Relaxed structures: Be on InGaAs2(110)

The contact is strained to fit the semiconductor's face, in one or more orientations, and the learned potential PET-MAD chose the terminations. DFT then relaxed each cell, with the semiconductor's middle held.

A periodic cell with two interfaces (As39Be137Ga20In18), relaxed in r2SCAN:
214
Lattice="0 5.9201 0 -12.4624 0 0 -0.5655 -0.5042 41.4062" pbc="T T T"
Ga -12.462 0 1.038
Ga -8.308 0 1.038
Ga -4.154 0 1.038
As -10.385 1.363 1.038
As -6.231 1.363 1.038
As -2.077 1.363 1.038
In -10.385 2.96 3.116
In -6.231 2.96 3.116
In -2.077 2.96 3.116
As -12.462 4.557 3.116
As -8.308 4.557 3.116
As -4.154 4.557 3.116
Ga -12.462 0 5.193
Ga -8.308 0 5.193
Ga -4.154 0 5.193
As -10.385 1.363 5.193
As -6.231 1.363 5.193
As -2.077 1.363 5.193
In -2.075 2.94 7.291
In -10.39 2.954 7.289
In -6.231 2.953 7.282
As -4.148 4.546 7.266
As -12.47 4.551 7.267
As -8.31 4.551 7.255
Ga -12.456 -0.003 9.336
Ga -8.324 0.005 9.317
Ga -4.149 0 9.33
As -6.224 1.342 9.358
As -10.397 1.353 9.374
As -2.076 1.361 9.398
As -8.343 4.418 11.275
In -6.199 2.995 11.395
In -2.101 3.065 11.415
As -12.434 4.526 11.395
As -4.171 4.627 11.441
In -10.416 2.865 11.531
As -6.408 1.321 13.406
Ga -8.211 5.536 13.41
Ga -12.503 -0.147 13.493
Ga -4.186 0.096 13.51
As -10.263 1.082 13.502
As -2.036 1.442 13.487
Be -1.746 2.85 15.431
Be -11.328 0.404 15.544
Be -5.392 1.441 15.515
Be -7.588 1.838 15.478
Be -9.815 2.204 15.467
Be -8.36 3.928 15.47
Be -0.308 4.558 15.518
Be -6.899 5.598 15.545
Be -9.113 0.051 15.586
Be -1.016 0.723 15.564
Be -3.259 1.072 15.564
Be -12.015 2.54 15.577
Be -3.962 3.18 15.583
Be -6.118 3.572 15.575
Be -10.567 4.225 15.591
Be -2.499 4.867 15.589
Be -4.676 5.215 15.617
Be -5.701 0.189 17.335
Be -7.895 0.551 17.327
Be -12.309 1.253 17.341
Be -6.43 2.289 17.327
Be -8.638 2.643 17.328
Be -10.846 2.98 17.35
Be -0.588 3.325 17.343
Be -3.493 -0.169 17.391
Be -10.113 0.9 17.351
Be -2.05 1.58 17.354
Be -4.231 1.931 17.372
Be -2.781 3.653 17.365
Be -4.958 4.009 17.384
Be -7.176 4.379 17.357
Be -9.362 4.718 17.355
Be -11.572 5.065 17.36
Be -1.305 5.405 17.362
Be -9.084 0.046 19.121
Be -11.29 0.395 19.132
Be -1.023 0.735 19.132
Be -3.229 1.089 19.145
Be -5.424 1.436 19.129
Be -7.626 1.789 19.114
Be -9.82 2.146 19.125
Be -12.02 2.487 19.147
Be -1.753 2.833 19.126
Be -6.153 3.528 19.141
Be -8.355 3.882 19.127
Be -10.552 4.226 19.148
Be -0.288 4.565 19.14
Be -6.89 5.621 19.132
Be -3.957 3.179 19.154
Be -2.488 4.918 19.151
Be -4.688 5.258 19.154
Be -3.502 -0.157 20.93
Be -5.705 0.19 20.918
Be -7.901 0.541 20.908
Be -10.104 0.892 20.918
Be -12.298 1.24 20.922
Be -2.041 1.588 20.923
Be -4.24 1.932 20.923
Be -6.436 2.28 20.915
Be -8.639 2.635 20.91
Be -10.836 2.978 20.922
Be -0.57 3.33 20.919
Be -2.774 3.679 20.924
Be -4.97 4.021 20.924
Be -7.171 4.376 20.919
Be -9.367 4.722 20.915
Be -11.565 5.067 20.921
Be -1.302 5.418 20.933
Be -9.084 0.043 22.687
Be -11.286 0.394 22.702
Be -1.022 0.745 22.71
Be -3.22 1.096 22.706
Be -5.422 1.436 22.698
Be -7.623 1.787 22.696
Be -9.822 2.136 22.699
Be -12.018 2.487 22.711
Be -1.756 2.839 22.7
Be -3.955 3.18 22.694
Be -6.155 3.523 22.698
Be -8.356 3.879 22.685
Be -10.549 4.223 22.697
Be -12.75 4.576 22.697
Be -2.485 4.927 22.708
Be -4.684 5.264 22.699
Be -6.89 5.615 22.705
Be -3.502 -0.151 24.487
Be -5.706 0.189 24.491
Be -7.902 0.535 24.478
Be -10.098 0.889 24.489
Be -12.293 1.249 24.505
Be -2.036 1.601 24.492
Be -4.24 1.938 24.479
Be -6.438 2.277 24.491
Be -8.639 2.633 24.471
Be -10.833 2.977 24.486
Be -0.57 3.34 24.483
Be -2.772 3.683 24.471
Be -4.973 4.02 24.47
Be -7.17 4.369 24.474
Be -9.364 4.715 24.454
Be -11.56 5.072 24.482
Be -1.299 5.427 24.494
Be -9.083 0.025 26.226
Be -3.956 3.202 26.23
Be -8.353 3.867 26.229
Be -10.537 4.229 26.24
Be -12.745 4.58 26.238
Be -4.689 5.259 26.223
Be -11.277 0.408 26.275
Be -1.007 0.756 26.31
Be -3.216 1.109 26.273
Be -5.425 1.429 26.277
Be -7.617 1.773 26.287
Be -9.83 2.138 26.279
Be -12.009 2.52 26.304
Be -1.756 2.864 26.27
Be -6.147 3.509 26.264
Be -2.493 4.933 26.27
Be -6.889 5.593 26.291
Be -4.237 1.994 28
Be -8.625 2.644 28.036
Be -2.8 3.674 28.032
Be -9.34 4.659 28.007
Be -11.568 5.029 28.043
Be -1.341 5.419 28.023
Be -3.53 -0.157 28.064
Be -5.712 0.181 28.058
Be -7.916 0.486 28.088
Be -10.032 0.868 28.1
Be -12.253 1.297 28.133
Be -2.014 1.641 28.115
Be -10.795 2.997 28.101
Be -0.582 3.374 28.125
Be -4.987 4.002 28.082
Be -7.207 4.297 28.06
Be -6.418 2.268 28.189
Be -8.884 -0.313 29.982
As -2.493 0.573 30.084
As -11.011 0.73 30.147
As -6.832 0.836 30.098
Ga -4.751 5.258 30.098
Ga -0.424 5.018 30.171
As -8.884 4.259 31.894
In -2.661 2.38 32.028
In -10.814 2.516 32.079
In -6.894 2.6 32.063
As -4.704 3.991 32.155
As -0.55 3.873 32.27
As -2.645 0.836 34.142
As -10.914 0.859 34.127
As -6.814 0.889 34.094
Ga -8.862 5.393 34.101
Ga -4.734 5.444 34.161
Ga -0.548 5.445 34.168
In -10.951 2.456 36.214
In -6.797 2.456 36.214
In -2.643 2.456 36.214
As -8.874 4.053 36.214
As -4.72 4.053 36.214
As -0.566 4.053 36.214
As -10.951 0.859 38.291
As -6.797 0.859 38.291
As -2.643 0.859 38.291
Ga -8.874 5.416 38.291
Ga -4.72 5.416 38.291
Ga -0.565 5.416 38.291
In -10.951 2.456 40.368
In -6.797 2.456 40.368
In -2.643 2.456 40.368
As -8.874 4.053 40.368
As -4.72 4.053 40.368
As -0.565 4.053 40.368

A periodic cell with two interfaces (As24Be81Ga11In10), relaxed in r2SCAN:
126
Lattice="4.1541 5.9201 0 -4.1541 5.9201 0 -0.0555 -0.6654 37.5122" pbc="T T T"
Ga 0 0 1.038
Ga 0 5.92 1.038
As -2.077 7.283 1.038
As 2.077 7.283 1.038
In -2.077 2.96 3.116
In 2.077 2.96 3.116
As 0 4.557 3.116
As 0 10.477 3.116
Ga 0 0 5.193
Ga 0 5.92 5.193
As -2.077 7.283 5.193
As 2.077 7.283 5.193
As 0.021 4.425 7.134
As -0.004 10.461 7.176
In -2.115 2.893 7.371
In -2.023 8.773 7.449
Ga -0.032 0.187 9.042
Ga -0.026 5.797 9.124
As 1.955 7.286 9.583
As -2.008 7.168 9.686
As -0.407 3.834 10.777
As -0.504 10.564 10.898
Be 2.27 8.306 11.869
Be -1.889 7.204 12.065
Be 2.246 3.621 12.222
Be -1.843 4.813 12.217
Be 2.341 5.979 12.214
Be 0.389 2.487 12.473
Be -3.753 5.969 12.518
Be 0.392 4.878 12.581
Be 0.419 7.168 12.585
Be 0.43 9.485 12.559
Be -0.896 1.265 13.834
Be -0.922 8.346 13.835
Be -0.878 3.663 13.942
Be -0.933 6.027 13.851
Be 3.279 4.804 13.951
Be 1.355 3.652 14.226
Be -2.784 4.804 14.221
Be 1.386 5.986 14.208
Be -2.819 7.192 14.16
Be 1.401 8.383 14.155
Be 0.077 0.086 15.594
Be 0.067 2.446 15.583
Be 0.068 4.815 15.618
Be 0.057 7.193 15.552
Be 0.061 9.56 15.605
Be -1.829 3.633 15.922
Be 2.326 4.827 15.935
Be -1.84 5.997 15.883
Be 2.327 7.196 15.89
Be -1.842 8.374 15.877
Be 1.029 1.262 17.277
Be 1.034 3.638 17.309
Be -3.123 4.82 17.3
Be 1.035 6.012 17.287
Be 1.027 8.371 17.277
Be -0.872 2.438 17.598
Be -0.867 4.834 17.614
Be 3.287 6.007 17.609
Be -0.869 7.194 17.589
Be -0.862 9.553 17.612
Be -2.159 3.636 18.994
Be 1.996 4.814 18.998
Be -2.163 6.017 18.989
Be 1.99 7.182 18.984
Be -2.163 8.374 18.985
Be 0.091 1.268 19.299
Be 0.11 3.633 19.335
Be 0.095 6.009 19.297
Be 0.089 8.373 19.289
Be 0.103 10.735 19.322
Be -1.205 2.443 20.681
Be -1.201 4.829 20.669
Be 2.954 6.008 20.686
Be -1.198 7.197 20.679
Be -1.2 9.543 20.699
Be 1.039 2.417 21.003
Be 1.06 4.848 21.024
Be -3.091 6.01 20.996
Be 1.053 7.209 21.007
Be 1.068 9.541 21.022
Be -0.257 3.642 22.332
Be -0.256 10.724 22.333
Be -0.234 1.219 22.395
Be -0.222 6.043 22.376
Be -0.255 8.386 22.419
Be -2.156 4.829 22.724
Be 2.023 6.021 22.691
Be -2.164 7.202 22.663
Be 1.998 8.384 22.734
Be 2.034 3.606 22.79
Be 0.664 4.779 23.979
Be 0.666 2.462 24.068
Be -3.452 5.996 24.106
Be 0.78 7.201 24.164
Be 0.666 9.61 24.166
Be -1.157 3.644 24.336
Be 2.975 4.825 24.348
Be -1.167 5.977 24.277
Be -1.194 1.366 24.36
Be -1.226 8.317 24.447
As 1.933 6.305 26.138
As -2.261 6.774 26.082
Ga -0.3 4.996 26.23
Be -0.065 11.164 26.174
As 0.022 9.924 28.069
In 1.933 8.119 28.151
In -2.053 8.363 28.207
As -0.138 3.79 28.318
As -2.13 6.649 30.219
Ga -0.032 11.149 30.217
Ga -0.086 5.27 30.294
As 2.012 6.573 30.256
As -0.056 3.892 32.32
In -2.133 8.215 32.32
In 2.022 8.215 32.32
As -0.056 9.812 32.32
Ga -0.056 5.255 34.397
As -2.133 6.617 34.397
As 2.022 6.617 34.397
Ga -0.055 11.175 34.397
As -0.056 3.892 36.474
In -2.133 8.215 36.474
In 2.022 8.215 36.474
As -0.056 9.812 36.474

A periodic cell with two interfaces (As52Be191Ga26In24), relaxed in r2SCAN:
293
Lattice="8.3083 5.9201 0 -8.3083 5.9201 0 2.3864 -2.0041 43.0476" pbc="T T T"
Ga 0 0 1.038
Ga -4.154 5.92 1.038
Ga 0 5.92 1.038
Ga 4.154 5.92 1.038
As -6.231 7.283 1.038
As -2.077 7.283 1.038
As 2.077 7.283 1.038
As 6.231 7.283 1.038
In -2.077 2.96 3.116
In 2.077 2.96 3.116
As -4.154 4.557 3.116
As 0 4.557 3.116
As 4.154 4.557 3.116
In -2.077 8.88 3.116
In 2.077 8.88 3.116
As 0 10.477 3.116
Ga 0 0 5.193
As 2.077 1.363 5.193
Ga -4.154 5.92 5.193
Ga 0 5.92 5.193
Ga 4.154 5.92 5.193
As -2.077 7.283 5.193
As 2.077 7.283 5.193
As 6.231 7.283 5.193
As 4.148 4.534 7.245
In 2.075 2.936 7.298
In -2.081 2.952 7.288
As -4.151 4.557 7.283
As 0.004 4.55 7.263
In -2.074 8.859 7.289
In 2.081 8.872 7.286
As 0 10.465 7.251
Ga 0.021 0.015 9.3
Ga 0.006 5.901 9.345
Ga 4.107 5.925 9.283
As 6.211 7.228 9.344
As 2.103 1.339 9.386
Ga -4.135 5.866 9.405
As -2.073 7.267 9.384
As 2.067 7.305 9.397
As -0.045 4.398 11.334
As 4.065 4.538 11.326
As 0.058 10.459 11.33
In -2.162 2.892 11.42
In -2.089 9.011 11.351
In 2.075 2.868 11.537
In 2.184 8.945 11.48
As -4.071 4.624 11.556
Ga -0.285 5.737 13.336
Ga 3.908 5.715 13.441
Be -3.849 5.863 13.442
As 1.774 7.176 13.415
As -2.161 7.428 13.414
As 2.426 1.073 13.475
Ga 8.435 5.678 13.466
As 6.157 7.067 13.466
Be 2.509 2.44 15.372
Be 4.929 2.446 15.418
Be -2.197 2.476 15.359
Be -3.505 4.414 15.384
Be -0.915 4.412 15.392
Be 3.779 4.379 15.427
Be -1.032 8.333 15.382
Be 1.366 8.346 15.382
Be 0.144 10.288 15.44
Be 1.319 0.453 15.466
Be 0.166 2.491 15.544
Be -5.781 4.354 15.485
Be 1.367 4.361 15.471
Be 6.113 4.371 15.496
Be -4.669 6.319 15.465
Be -2.272 6.258 15.462
Be 0.251 6.31 15.55
Be 2.597 6.339 15.48
Be 4.972 6.38 15.471
Be 7.28 6.382 15.464
Be 3.745 8.416 15.523
Be -1.037 1.812 17.227
Be 1.359 1.805 17.231
Be 3.724 1.771 17.195
Be -2.229 3.818 17.188
Be 2.588 3.763 17.233
Be 4.926 3.765 17.241
Be 7.284 3.752 17.233
Be -5.802 5.728 17.228
Be -1.036 5.747 17.242
Be 1.405 5.726 17.235
Be 6.117 5.731 17.233
Be -2.216 7.697 17.221
Be 0.164 7.692 17.201
Be 2.548 7.722 17.227
Be 4.94 7.729 17.223
Be 1.328 9.682 17.238
Be 0.149 -0.201 17.273
Be -4.578 3.805 17.267
Be 0.169 3.817 17.259
Be -3.422 5.736 17.268
Be 3.764 5.723 17.272
Be 1.349 0.445 19.011
Be -2.206 2.437 18.996
Be 0.169 2.427 19.012
Be 2.546 2.412 18.999
Be 4.911 2.406 18.999
Be -5.775 4.386 19.02
Be -3.408 4.397 19.03
Be -1.018 4.398 19.013
Be 1.369 4.389 19.014
Be 3.746 4.391 19.032
Be 6.105 4.386 19.013
Be -4.597 6.357 19.011
Be -2.214 6.359 19.015
Be 0.178 6.352 19.005
Be 2.554 6.366 19.013
Be 4.932 6.371 19.011
Be 7.283 6.373 19.013
Be -1.021 8.321 18.992
Be 1.35 8.326 18.997
Be 3.733 8.344 19.01
Be 0.157 10.307 19.032
Be 0.163 -0.192 20.794
Be -1.022 1.796 20.79
Be 1.353 1.793 20.794
Be 3.721 1.787 20.787
Be -4.581 3.77 20.807
Be -2.207 3.769 20.785
Be 0.169 3.771 20.802
Be 2.547 3.761 20.789
Be 4.915 3.762 20.797
Be 7.287 3.758 20.792
Be -5.773 5.731 20.791
Be -3.399 5.734 20.794
Be -1.016 5.739 20.791
Be 1.358 5.737 20.786
Be 3.733 5.733 20.795
Be 6.103 5.733 20.788
Be -2.205 7.708 20.79
Be 0.169 7.707 20.787
Be 2.541 7.714 20.792
Be 4.922 7.716 20.792
Be 1.35 9.681 20.793
Be 1.35 0.435 22.573
Be -2.202 2.415 22.562
Be 0.169 2.417 22.573
Be 2.539 2.41 22.562
Be 4.914 2.41 22.569
Be -5.768 4.383 22.578
Be -3.397 4.387 22.583
Be -1.014 4.389 22.577
Be 1.355 4.389 22.574
Be 3.732 4.388 22.583
Be 6.1 4.383 22.571
Be 8.472 4.384 22.583
Be -4.582 6.353 22.57
Be -2.207 6.359 22.572
Be 0.169 6.358 22.567
Be 2.543 6.361 22.572
Be 4.917 6.358 22.569
Be 7.29 6.358 22.573
Be -1.026 8.329 22.561
Be 1.355 8.331 22.568
Be 3.73 8.336 22.57
Be -1.018 1.788 24.348
Be 3.719 1.783 24.349
Be -2.2 3.756 24.343
Be 2.538 3.753 24.343
Be 7.28 3.755 24.347
Be 1.352 5.741 24.35
Be -2.207 7.71 24.342
Be 2.542 7.716 24.347
Be 4.923 7.709 24.35
Be 0.167 -0.193 24.352
Be 2.543 -0.191 24.358
Be 1.353 1.783 24.353
Be -4.576 3.76 24.36
Be 0.171 3.761 24.359
Be 4.908 3.756 24.357
Be -3.394 5.735 24.352
Be -1.014 5.741 24.352
Be 3.729 5.737 24.352
Be 6.097 5.731 24.355
Be 0.165 7.713 24.352
Be 1.356 9.678 24.352
Be 1.352 0.422 26.145
Be 3.724 0.426 26.142
Be -2.187 2.412 26.112
Be 0.172 2.411 26.128
Be 2.532 2.407 26.111
Be 4.906 2.407 26.126
Be -5.758 4.369 26.135
Be -3.382 4.384 26.134
Be -1.002 4.393 26.13
Be 1.349 4.396 26.129
Be 3.725 4.387 26.135
Be 6.085 4.377 26.126
Be 8.466 4.377 26.133
Be -2.202 6.364 26.131
Be 0.166 6.376 26.139
Be 2.542 6.368 26.133
Be 4.919 6.356 26.137
Be 7.289 6.35 26.145
Be -1.035 8.335 26.112
Be 1.352 8.334 26.131
Be 3.741 8.329 26.126
Be 0.157 -0.209 27.917
Be 2.537 -0.212 27.937
Be -1.005 1.786 27.901
Be 1.348 1.772 27.908
Be 3.701 1.779 27.902
Be -4.526 3.744 27.902
Be -2.168 3.745 27.868
Be 2.522 3.74 27.866
Be 4.877 3.747 27.913
Be 0.181 3.752 27.907
Be 7.256 3.75 27.872
Be -3.384 5.736 27.912
Be -0.999 5.745 27.916
Be 3.731 5.745 27.91
Be 6.098 5.709 27.944
Be 1.336 5.753 27.91
Be -2.204 7.74 27.876
Be 4.961 7.704 27.902
Be 0.143 7.754 27.947
Be 2.544 7.757 27.885
Be 1.335 9.681 27.897
Be 0.18 2.392 29.639
Be -5.688 4.321 29.578
Be -2.191 6.43 29.616
Be 2.539 6.428 29.599
Be -2.156 2.395 29.71
Be 2.52 2.384 29.695
Be 4.9 2.371 29.658
Be 6.015 4.332 29.667
Be 8.41 4.272 29.673
Be -3.338 4.352 29.661
Be -0.962 4.396 29.665
Be 1.347 4.402 29.674
Be 3.692 4.391 29.673
Be 7.308 6.382 29.725
Be 1.451 8.346 29.743
Be 3.744 8.301 29.663
Be 1.34 0.43 29.751
Be 3.735 0.44 29.753
Be 0.177 6.416 29.777
Be 4.882 6.379 29.762
Be -1.129 8.347 29.755
Ga -2.021 3.727 31.689
Ga 2.5 3.687 31.664
Be 6.828 3.878 31.69
As 4.801 5.015 31.658
As 0.229 5.079 31.671
As -4.154 5.198 31.72
As 8.523 5.446 31.716
Ga 2.101 9.673 31.79
As 6.618 2.642 33.579
In 4.456 6.798 33.603
In 4.569 1.04 33.654
In 0.223 6.833 33.704
In 0.292 1.097 33.786
As -1.861 2.548 33.799
As 2.44 2.548 33.798
As 2.34 8.337 33.791
Ga 6.554 3.876 35.735
As -3.859 5.32 35.735
Ga -1.816 3.949 35.824
Ga 2.406 3.955 35.817
As 0.289 5.251 35.782
As 4.488 5.278 35.758
As 8.616 5.28 35.758
Ga 2.388 9.836 35.779
In 0.309 0.956 37.855
In 4.464 0.956 37.855
As -1.768 2.553 37.855
As 2.386 2.553 37.855
As 6.541 2.553 37.855
In 0.309 6.876 37.855
In 4.464 6.876 37.855
As 2.386 8.473 37.855
Ga -1.768 3.916 39.932
Ga 2.386 3.916 39.932
Ga 6.541 3.916 39.932
As -3.845 5.279 39.932
As 0.309 5.279 39.932
As 4.464 5.279 39.932
As 8.618 5.279 39.932
Ga 2.386 9.836 39.932
In 0.309 0.956 42.009
In 4.464 0.956 42.009
As -1.768 2.553 42.009
As 2.386 2.553 42.009
As 6.541 2.553 42.009
In 0.309 6.876 42.009
In 4.464 6.876 42.009
As 2.386 8.473 42.009

A periodic cell with two interfaces (As26Be88Ga14In12), relaxed in r2SCAN:
140
Lattice="0 5.9201 0 -8.3083 0 0 2.3819 2.5467 41.4678" pbc="T T T"
As -6.231 1.363 1.038
As -2.077 1.363 1.038
Ga -4.154 5.92 1.038
Ga 0 5.92 1.038
In -6.231 2.96 3.116
In -2.077 2.96 3.116
As -4.154 4.557 3.116
As 0 4.557 3.116
As -6.231 1.363 5.193
As -2.077 1.363 5.193
Ga -4.154 5.92 5.193
Ga 0 5.92 5.193
In -6.231 2.944 7.294
In -2.071 2.941 7.297
As -4.149 4.539 7.262
As -0.001 4.549 7.262
Ga -4.12 5.905 9.33
Ga -0.018 5.912 9.336
As -6.218 1.308 9.359
As -2.075 1.373 9.407
As 0.013 4.467 11.345
In -6.187 2.982 11.365
As -4.132 4.54 11.407
In -2.076 2.907 11.584
As -1.987 1.046 13.489
As -6.291 1.442 13.494
Ga 0.168 5.653 13.469
Ga -4.237 5.786 13.517
Be 0.698 1.465 15.548
Be -1.576 2.048 15.512
Be -6.061 3.064 15.452
Be -0.084 3.642 15.495
Be -4.547 4.629 15.534
Be -5.265 6.785 15.543
Be -3.803 2.563 15.603
Be -2.3 4.134 15.623
Be -6.851 5.169 15.56
Be -0.796 5.736 15.617
Be -3.074 6.289 15.566
Be -4.054 1.235 17.335
Be -6.321 1.764 17.329
Be -0.291 2.296 17.331
Be -4.836 3.384 17.346
Be -7.096 3.899 17.317
Be -5.576 5.524 17.339
Be -2.546 2.849 17.358
Be -1.021 4.452 17.369
Be -3.306 4.987 17.366
Be 0.491 6.06 17.358
Be -1.797 6.614 17.354
Be 0.718 1.431 19.113
Be -1.558 1.978 19.114
Be -3.816 2.518 19.123
Be -6.085 3.051 19.11
Be -0.039 3.594 19.123
Be -2.303 4.125 19.142
Be -4.569 4.663 19.133
Be -6.837 5.195 19.124
Be -0.788 5.737 19.127
Be -3.063 6.279 19.119
Be -5.333 6.816 19.106
Be -6.318 1.757 20.892
Be -0.279 2.296 20.892
Be -2.542 2.833 20.904
Be -4.812 3.375 20.901
Be -7.081 3.909 20.896
Be -1.031 4.452 20.913
Be -3.303 4.984 20.907
Be -5.567 5.527 20.902
Be 0.478 6.061 20.9
Be -1.791 6.604 20.898
Be -4.057 7.141 20.89
Be 0.721 1.429 22.664
Be -1.55 1.963 22.67
Be -3.814 2.506 22.673
Be -6.079 3.041 22.669
Be -0.038 3.583 22.676
Be -2.304 4.117 22.685
Be -4.564 4.659 22.685
Be -6.838 5.195 22.674
Be -0.792 5.737 22.685
Be -3.056 6.274 22.668
Be -5.328 6.809 22.661
Be -6.313 1.744 24.431
Be -0.278 2.295 24.442
Be -5.57 5.518 24.446
Be -1.785 6.598 24.45
Be -4.056 7.132 24.432
Be -2.54 2.824 24.459
Be -4.802 3.366 24.455
Be 1.226 3.906 24.454
Be -1.034 4.451 24.474
Be -3.298 4.979 24.462
Be 0.476 6.055 24.451
Be -1.538 1.955 26.205
Be -3.826 2.487 26.228
Be -6.082 3.036 26.192
Be -0.041 3.582 26.238
Be -4.56 4.65 26.24
Be 1.454 5.2 26.232
Be -3.044 6.273 26.216
Be -5.324 6.793 26.184
Be 0.727 7.352 26.192
Be -2.3 4.111 26.261
Be -0.781 5.759 26.274
Be -6.285 7.59 27.942
Be -0.272 2.23 27.98
Be -2.598 2.821 27.978
Be -4.827 3.346 28.016
Be 1.268 3.894 28.037
Be -5.578 5.535 27.956
Be -4.08 7.09 27.963
Be -1.021 4.481 28.07
Be -3.312 5.004 28.112
Be 0.515 6.074 28.055
Be -1.826 6.627 28.093
Ga -5.948 2.566 30.016
Ga -1.678 2.21 30.109
As -3.692 3.76 30.068
As 0.149 3.9 30.091
In -3.868 5.517 32.046
In 0.332 5.538 32.136
As -5.93 7.138 32.091
As -1.774 7.026 32.258
Ga -5.911 2.542 34.2
Ga -1.779 2.588 34.225
As -3.864 3.931 34.166
As 0.325 3.903 34.19
In -3.849 5.507 36.275
In 0.305 5.507 36.275
As -5.926 7.104 36.275
As -1.772 7.104 36.275
Ga -5.926 2.547 38.352
Ga -1.772 2.547 38.352
As -3.849 3.909 38.352
As 0.305 3.909 38.352
In -3.849 5.507 40.429
In 0.305 5.507 40.429
As -5.926 7.104 40.429
As -1.772 7.104 40.429
